Crystal record: CsCdBi (P4/nmm)

CsCdBi was built from CsCdAs (P4/nmm; itself a constructed crystal) by replacing As by Bi.

How was it computed?
We optimised the atoms and lattice with plane-wave r2SCAN in our DFT code, keeping the symmetry. For comparison we relaxed it with PBEsol (our DFT code) and the machine-learned potential PET-MAD-S 1.6.

Computing times, on virtual CPUs of a shared Intel Xeon server
Method | k-points | One run
r2SCAN (our DFT code) | 9×9×5 | 2.9 min on 1 CPU
PBEsol (our DFT code) | 9×9×5 | 1.8 min on 1 CPU
TASK (VASP) | 9×9×5 | not given
r2SCAN+SOC (our DFT code) | 9×9×5 | 5 min on 2 CPUs
HSE06 (our DFT code) | 9×9×5 | 3.5 min on 12 CPUs
PET-MAD-S 1.6 | n/a | 1.6 s on 1 CPU
One run is the wall time to compute the 6-atom cell from scratch, at fixed geometry with those k-points, plus any analysis of its bands, orbitals and charges, which differs between methods.

The density of states is a broadened average over interpolated bands, and can be 20% or more from the value at the Fermi level itself.

Where are the atoms?
The crystal is tetragonal (P4/nmm). Its primitive cell in extended XYZ format, in Å:
6
Lattice="5.0946 0 0 0 5.0946 0 0 0 9.0961" pbc="T T T"
Bi 2.547 0 7.387
Bi 0 2.547 1.71
Cd 0 0 0
Cd 2.547 2.547 0
Cs 2.547 0 3.089
Cs 0 2.547 6.008

What is known of its stability?
At 0 K, r2SCAN finds no imaginary vibration at the zone centre.

What does the calculation predict?
Property | r2SCAN | PBEsol | PET-MAD-S 1.6
Formation energy (eV/atom) | −0.446 | −0.349 | −0.459
Volume per atom (Å³) | 39.35 | 37.56 | 39.01
Bulk modulus (GPa) | n/a | 16 | 16
Density of states at E_F (states/eV per atom) | 0.11 | 0.12 | n/a
Shear modulus (GPa) | n/a | 9 | 9
Debye temperature from elasticity (K) | n/a | 113 | 117
Highest phonon at Γ (cm⁻¹) | 120 | 121 | 118

It has no band gap in r2SCAN, and the states at the Fermi level are mainly Bi p. It has none in HSE06 either.